Relaxed structures: I41/amd TiO2(112) on Pm-3m TlCl(100)

1 cell of TiO2(112) on 2 of TlCl(100), with [11-1] along [011]; the film is strained by +0.3% and −1.7% in the plane and +0.7% along its normal. The learned potential PET-MAD placed the film on the substrate, for up to three pairs of terminations. DFT then relaxed up to 6 Å on each side of the interface, with the rest of the substrate held and the rest of the film rigid, and the same atoms of each slab alone.

The interface (10 Cl, 32 O, 16 Ti and 10 Tl atoms), relaxed in r2SCAN+rVV10:
68
Lattice="3.7962 3.7962 0 -3.7962 3.7962 0 0 0 51.84" pbc="T T F"
Tl -3.793 3.794 6.591
Cl -1.891 1.905 8.085
Cl -1.9 5.69 8.084
Tl 0 3.799 9.771
Tl 3.794 3.797 10.307
Cl -1.898 1.898 11.982
Cl 1.898 1.898 11.982
Tl 0 0 13.88
Tl 0 3.796 13.88
Cl -1.898 1.898 15.778
Cl 1.898 1.898 15.778
Tl 0 0 17.676
Tl 0 3.796 17.676
Cl -1.901 5.685 19.584
Cl 1.899 5.691 19.6
Tl -0.001 3.784 21.283
Tl -0.012 7.576 21.838
Cl -1.886 1.899 23.527
Cl -1.913 5.663 23.475
Tl -0.13 3.81 24.942
O 2.413 2.553 26.896
O -2.469 3.651 26.892
Ti 1.387 1.445 27.886
Ti 0.208 6.42 27.875
O -0.051 0.234 28.927
O -1.002 4.981 28.932
O 0.41 2.67 29.11
O 1.433 5.445 29.112
Ti -0.726 1.506 30.18
Ti 0.271 4.307 30.182
O -0.972 3.098 31.166
O 1.865 4.055 31.163
O 0.471 0.775 31.542
O -0.461 5.502 31.54
Ti 3.053 3.377 32.518
Ti -1.654 4.288 32.52
O 1.882 2.136 33.51
O -2.889 3.102 33.5
O -0.49 3.57 33.88
O 2.33 4.542 33.874
Ti -1.729 2.391 34.868
Ti 1.157 3.303 34.87
O -0.079 2.117 35.85
O 0.896 4.946 35.86
O 2.321 2.584 36.23
O -2.452 3.556 36.224
Ti 1.082 1.406 37.218
Ti 0.171 6.113 37.22
O -0.089 0.164 38.21
O -1.064 4.927 38.2
O 0.359 2.57 38.574
O 1.336 5.395 38.58
Ti -0.814 1.332 39.57
Ti 0.096 4.216 39.568
O -1.089 3.006 40.545
O 1.773 3.937 40.541
O 0.379 0.659 40.915
O -0.576 5.408 40.913
Ti 2.987 3.2 41.897
Ti -1.83 4.221 41.899
O 1.811 2.055 42.949
O -2.976 3.044 42.949
O -0.569 3.556 43.17
O 2.321 4.462 43.167
Ti -1.729 2.09 44.189
Ti 0.858 3.301 44.19
O -0.137 2.169 45.186
O 0.938 4.891 45.187

The strained slab of I41/amd TiO2(112) alone (32 O and 16 Ti atoms), relaxed in r2SCAN+rVV10:
48
Lattice="3.7962 3.7962 0 -3.7962 3.7962 0 0 0 32" pbc="T T F"
O 2.417 2.564 6.856
O -2.467 3.649 6.854
Ti 1.407 1.443 7.841
Ti 0.212 6.433 7.842
O -0.043 0.247 8.888
O -0.98 4.979 8.883
O 0.437 2.676 9.075
O 1.448 5.463 9.075
Ti -0.709 1.522 10.14
Ti 0.292 4.317 10.14
O -0.954 3.113 11.125
O 1.884 4.069 11.124
O 0.49 0.791 11.501
O -0.443 5.517 11.495
Ti 3.074 3.392 12.476
Ti -1.633 4.304 12.478
O 1.902 2.151 13.467
O -2.869 3.117 13.458
O -0.469 3.585 13.838
O 2.351 4.557 13.832
Ti -1.708 2.406 14.826
Ti 1.178 3.318 14.828
O -0.058 2.132 15.808
O 0.917 4.961 15.818
O 2.342 2.599 16.188
O -2.431 3.571 16.182
Ti 1.102 1.421 17.176
Ti 0.192 6.129 17.177
O -0.069 0.18 18.168
O -1.044 4.942 18.158
O 0.38 2.586 18.532
O 1.356 5.41 18.538
Ti -0.793 1.347 19.527
Ti 0.117 4.231 19.526
O -1.069 3.021 20.503
O 1.794 3.952 20.498
O 0.4 0.674 20.873
O -0.555 5.423 20.871
Ti 3.008 3.215 21.855
Ti -1.809 4.236 21.857
O 1.831 2.07 22.906
O -2.955 3.06 22.907
O -0.548 3.571 23.128
O 2.342 4.477 23.125
Ti -1.708 2.106 24.146
Ti 0.879 3.316 24.148
O -0.117 2.184 25.143
O 0.958 4.906 25.145
